Relaxed crystal structures

Ba2V2O7 (P-1), relaxed in r2SCANh:
{"group": "P-1", "cell": {"a": 7.329, "b": 7.338, "c": 13.548, "alpha": 80.79, "beta": 87.7, "gamma": 89.52}, "sites": [["Ba", "2i", 0.0857, 0.3311, 0.1575], ["Ba", "2i", 0.2297, 0.7399, 0.3454], ["Ba", "2i", 0.3305, 0.2836, 0.8587], ["Ba", "2i", 0.3607, 0.87, 0.6415], ["V", "2i", 0.1579, 0.8091, 0.0843], ["V", "2i", 0.1718, 0.1958, 0.4135], ["V", "2i", 0.2297, 0.4001, 0.6039], ["V", "2i", 0.4328, 0.802, 0.8941], ["O", "2i", 0.0041, 0.3226, 0.9538], ["O", "2i", 0.0076, 0.1208, 0.348], ["O", "2i", 0.0577, 0.9521, 0.1529], ["O", "2i", 0.0917, 0.2846, 0.5249], ["O", "2i", 0.0935, 0.4403, 0.7009], ["O", "2i", 0.291, 0.6633, 0.1588], ["O", "2i", 0.2941, 0.3517, 0.3364], ["O", "2i", 0.2978, 0.9212, 0.9784], ["O", "2i", 0.2998, 0.667, 0.8364], ["O", "2i", 0.314, 0.0164, 0.4472], ["O", "2i", 0.3118, 0.5962, 0.54], ["O", "2i", 0.397, 0.26, 0.6537], ["O", "2i", 0.3972, 0.3166, 0.0482], ["O", "2i", 0.4822, 0.0337, 0.1954]]}

Pb2Sb2O7 (Ima2), relaxed in r2SCANh:
{"group": "Ima2", "cell": {"a": 10.434, "b": 7.886, "c": 7.479}, "sites": [["Pb", "4a", 0, 0, 0], ["Pb", "4b", 0.25, 0.2055, 0.2813], ["Sb", "4a", 0, 0, 0.514], ["Sb", "4b", 0.25, 0.7476, 0.2621], ["O", "4b", 0.25, 0.6595, 0.5129], ["O", "8c", 0.0891, 0.213, 0.5061], ["O", "8c", 0.1158, 0.5779, 0.2133], ["O", "8c", 0.1217, 0.5728, 0.8158]]}

Lu2Pt2O7 (Fd-3m), relaxed in r2SCANh:
{"group": "Fd-3m", "origin": 2, "cell": {"a": 10.056}, "sites": [["Lu", "16c", 0, 0, 0], ["Pt", "16d", 0.5, 0.5, 0.5], ["O", "8a", 0.125, 0.125, 0.125], ["O", "48f", 0.4083, 0.125, 0.125]]}

In2Ti2O7 (C2/m), relaxed in r2SCANh:
{"group": "C2/m", "cell": {"a": 6.47, "b": 9.043, "c": 5.195, "beta": 100.71}, "sites": [["In", "4g", 0, 0.3118, 0], ["Ti", "4i", 0.2501, 0, 0.3988], ["O", "2c", 0, 0, 0.5], ["O", "4i", 0.4292, 0, 0.7269], ["O", "8j", 0.2318, 0.1696, 0.2055]]}

In2Ti2O7 (Fd-3m), relaxed in r2SCANh:
{"group": "Fd-3m", "origin": 2, "cell": {"a": 9.91}, "sites": [["In", "16d", 0.5, 0.5, 0.5], ["Ti", "16c", 0, 0, 0], ["O", "48f", 0.3333, 0.125, 0.125], ["O", "8b", 0.375, 0.375, 0.375]]}

Lu2Sn2O7 (Fd-3m), relaxed in r2SCANh:
{"group": "Fd-3m", "origin": 2, "cell": {"a": 10.277}, "sites": [["Lu", "16c", 0, 0, 0], ["Sn", "16d", 0.5, 0.5, 0.5], ["O", "8a", 0.125, 0.125, 0.125], ["O", "48f", 0.4104, 0.125, 0.125]]}
